Relaxed structures: I4/mmm In(101) on I41/a NbO2(100)

8 cells of In(101) on 1 of NbO2(100), with [10-1] along [001]; the film is strained by +3.9% and +3.5% in the plane and −6.2% along its normal. The learned potential PET-MAD placed the film on the substrate, for up to three pairs of terminations. DFT then relaxed up to 6 Å on each side of the interface, with the rest of the substrate held and the rest of the film rigid, and the same atoms of each slab alone.

The interface (In40Nb64O128), relaxed in r2SCAN+rVV10:
232
Lattice="5.9858 0 0 0 13.6852 0 0 0 51.84" pbc="T T F"
O 2.233 5.157 6.593
O 5.246 5.159 6.558
O 2.253 11.996 6.594
O 5.226 12.002 6.558
O 0.7 0.311 7.617
O 0.696 3.177 7.648
O 3.791 7.154 7.619
O 3.791 10.02 7.649
O 3.783 0.438 7.715
O 3.759 3.042 7.747
Nb 3.761 5 7.717
O 0.705 7.281 7.716
O 0.723 9.885 7.75
Nb 0.722 11.843 7.716
Nb 0.733 5.329 7.777
Nb 3.751 12.172 7.778
Nb 2.052 1.737 8.055
Nb 2.44 8.581 8.051
Nb 5.388 1.738 8.228
Nb 5.089 8.579 8.233
O 5.229 5.137 9.178
O 2.248 5.172 9.193
O 2.238 12.019 9.192
O 5.244 11.978 9.178
O 1.983 8.455 9.848
O 2.506 1.6 9.85
O 5.174 1.679 10.037
O 5.3 8.516 10.042
O 0.76 3.716 11.224
Nb 2.452 5.073 11.238
O 3.723 10.561 11.222
Nb 2.036 11.924 11.238
Nb 0.946 1.758 11.266
O 3.784 3.545 11.267
O 0.725 6.392 11.275
O 3.836 6.625 11.277
Nb 3.54 8.605 11.264
O 0.708 10.391 11.268
O 3.765 13.233 11.276
O 0.636 13.468 11.277
Nb 5.11 5.058 11.45
Nb 3.626 1.474 11.453
Nb 0.864 8.317 11.45
Nb 5.362 11.897 11.45
O 5.222 1.717 12.678
O 5.253 8.56 12.678
O 2.31 1.705 12.867
O 2.179 8.548 12.867
O 2.179 5.137 13.204
O 2.31 11.98 13.204
O 5.253 5.126 13.392
O 5.222 11.968 13.392
Nb 5.391 1.716 14.598
Nb 5.084 8.559 14.598
O 0.683 0.169 14.741
O 3.749 3.09 14.75
O 0.698 3.247 14.745
Nb 3.562 5.001 14.747
O 3.807 7.011 14.741
O 0.74 9.933 14.75
O 3.792 10.089 14.745
Nb 0.927 11.843 14.747
O 3.756 0.357 14.752
Nb 0.902 5.28 14.752
O 0.733 7.2 14.752
Nb 3.587 12.123 14.752
Nb 2.066 1.711 14.877
Nb 2.424 8.554 14.877
O 5.246 5.128 16.125
O 5.229 11.971 16.125
O 2.194 5.133 16.282
O 2.295 11.976 16.282
O 5.187 1.71 16.631
O 5.288 8.552 16.631
O 2.253 1.714 16.788
O 2.236 8.557 16.788
Nb 5.059 5.131 18.036
Nb 5.416 11.974 18.036
Nb 3.895 1.562 18.162
Nb 0.569 1.842 18.167
O 3.69 3.596 18.169
O 0.756 3.753 18.164
O 0.763 6.486 18.161
O 3.676 6.674 18.173
Nb 0.595 8.405 18.162
Nb 3.92 8.685 18.167
O 0.799 10.439 18.169
O 3.733 10.595 18.164
O 3.726 13.328 18.161
O 0.814 13.516 18.173
Nb 2.398 5.126 18.316
Nb 2.091 11.969 18.316
O 2.26 1.717 19.521
O 2.229 8.56 19.521
O 5.172 1.705 19.709
O 5.303 8.548 19.709
O 5.303 5.137 20.047
O 5.172 11.98 20.047
O 2.229 5.126 20.235
O 2.26 11.968 20.235
Nb 2.091 1.716 21.44
Nb 2.398 8.559 21.44
O 0.814 0.169 21.583
O 3.726 0.357 21.595
O 3.733 3.09 21.592
O 0.799 3.247 21.588
Nb 3.92 5.001 21.59
Nb 0.595 5.28 21.594
O 3.676 7.011 21.583
O 0.763 7.2 21.595
O 0.756 9.933 21.592
O 3.69 10.089 21.588
Nb 0.569 11.843 21.59
Nb 3.895 12.123 21.594
Nb 5.416 1.711 21.72
Nb 5.059 8.554 21.72
O 2.236 5.128 22.968
O 2.253 11.971 22.968
O 5.288 5.133 23.125
O 5.187 11.976 23.125
O 2.295 1.71 23.474
O 2.194 8.552 23.474
O 5.229 1.714 23.631
O 5.246 8.557 23.631
Nb 2.424 5.131 24.879
Nb 2.066 11.974 24.879
Nb 3.587 1.562 25.004
Nb 0.927 1.842 25.009
O 3.792 3.596 25.011
O 0.74 3.753 25.006
O 0.733 6.486 25.004
O 3.807 6.674 25.015
Nb 0.902 8.405 25.004
Nb 3.562 8.685 25.009
O 0.698 10.439 25.011
O 3.749 10.595 25.006
O 3.756 13.328 25.004
O 0.683 13.516 25.015
Nb 5.084 5.126 25.159
Nb 5.391 11.969 25.159
O 5.222 1.717 26.364
O 5.253 8.56 26.364
O 2.31 1.705 26.552
O 2.179 8.548 26.552
O 2.179 5.137 26.89
O 2.31 11.98 26.89
O 5.253 5.126 27.078
O 5.222 11.968 27.078
Nb 5.365 1.709 28.319
Nb 5.114 8.551 28.316
O 0.683 0.168 28.413
O 3.743 3.079 28.422
Nb 3.566 4.995 28.412
O 3.81 7.01 28.41
O 0.749 9.92 28.423
Nb 0.919 11.837 28.406
O 3.748 0.343 28.46
Nb 2.039 1.719 28.496
O 0.661 3.259 28.46
Nb 0.907 5.266 28.455
O 0.744 7.186 28.463
Nb 2.453 8.56 28.496
O 3.829 10.1 28.458
Nb 3.578 12.11 28.454
O 5.172 5.144 29.805
O 5.292 11.983 29.791
O 2.267 5.108 29.985
O 2.216 11.955 29.979
O 2.337 1.713 30.443
O 5.144 1.71 30.418
O 5.347 8.545 30.415
O 2.177 8.565 30.443
Nb 0.722 1.839 31.73
Nb 5.102 5.128 31.692
O 3.72 6.71 31.728
Nb 3.813 8.687 31.722
Nb 5.336 11.964 31.676
O 0.72 13.539 31.704
Nb 3.755 1.544 31.917
O 3.771 3.58 31.905
O 0.741 3.786 31.906
Nb 0.775 8.389 31.921
O 0.679 10.418 31.863
O 3.694 10.635 31.901
Nb 2.491 5.125 32.001
O 0.749 6.44 31.978
Nb 1.958 11.968 31.995
O 3.706 13.275 32.007
O 2.201 1.682 33.105
O 5.281 1.675 33.129
O 2.305 8.547 33.11
O 5.218 8.529 33.124
In 4.212 5.532 34.788
In 0.321 12.204 34.789
In 1.216 4.803 34.878
In 3.313 11.76 34.887
In 5.265 2.436 35.331
In 2.416 8.028 35.343
In 2.227 1.151 35.354
In 5.38 9.254 35.357
In 3.345 2.836 37.734
In 3.502 6.047 37.723
In 0.513 11.307 37.713
In 3.48 12.944 37.719
In 0.314 0.854 37.8
In 0.476 4.442 37.785
In 0.418 7.665 37.757
In 3.378 9.688 37.792
In 4.458 1.001 40.229
In 1.465 2.712 40.229
In 4.458 4.422 40.229
In 1.465 6.133 40.229
In 4.458 7.843 40.229
In 1.465 9.554 40.229
In 4.458 11.265 40.229
In 1.465 12.975 40.229
In 2.485 0.991 42.719
In 5.478 2.702 42.719
In 2.485 4.413 42.719
In 5.478 6.123 42.719
In 2.485 7.834 42.719
In 5.478 9.545 42.719
In 2.485 11.255 42.719
In 5.478 12.966 42.719
In 0.512 0.993 45.333
In 3.505 2.704 45.333
In 0.512 4.415 45.333
In 3.505 6.125 45.333
In 0.512 7.836 45.333
In 3.505 9.546 45.333
In 0.512 11.257 45.333
In 3.505 12.968 45.333

The strained slab of I4/mmm In(101) alone (In40), relaxed in r2SCAN+rVV10:
40
Lattice="5.9858 0 0 0 13.6852 0 0 0 24" pbc="T T F"
In 2.431 0.996 6.935
In 5.428 2.708 6.937
In 2.44 4.419 6.937
In 5.435 6.127 6.936
In 2.438 7.837 6.935
In 5.426 9.551 6.936
In 2.429 11.257 6.937
In 5.421 12.976 6.936
In 0.43 0.988 9.544
In 3.424 2.695 9.542
In 0.436 4.409 9.543
In 3.429 6.118 9.543
In 0.434 7.832 9.543
In 3.424 9.54 9.543
In 0.429 11.253 9.542
In 3.422 12.961 9.542
In 4.413 0.992 11.998
In 1.42 2.703 11.998
In 4.413 4.413 11.998
In 1.42 6.124 11.998
In 4.413 7.835 11.998
In 1.42 9.545 11.998
In 4.413 11.256 11.998
In 1.42 12.967 11.998
In 2.441 0.982 14.489
In 5.434 2.693 14.489
In 2.441 4.404 14.489
In 5.434 6.114 14.489
In 2.441 7.825 14.489
In 5.434 9.536 14.489
In 2.441 11.246 14.489
In 5.434 12.957 14.489
In 0.468 0.984 17.103
In 3.461 2.695 17.103
In 0.468 4.406 17.103
In 3.461 6.116 17.103
In 0.468 7.827 17.103
In 3.461 9.538 17.103
In 0.468 11.248 17.103
In 3.461 12.959 17.103
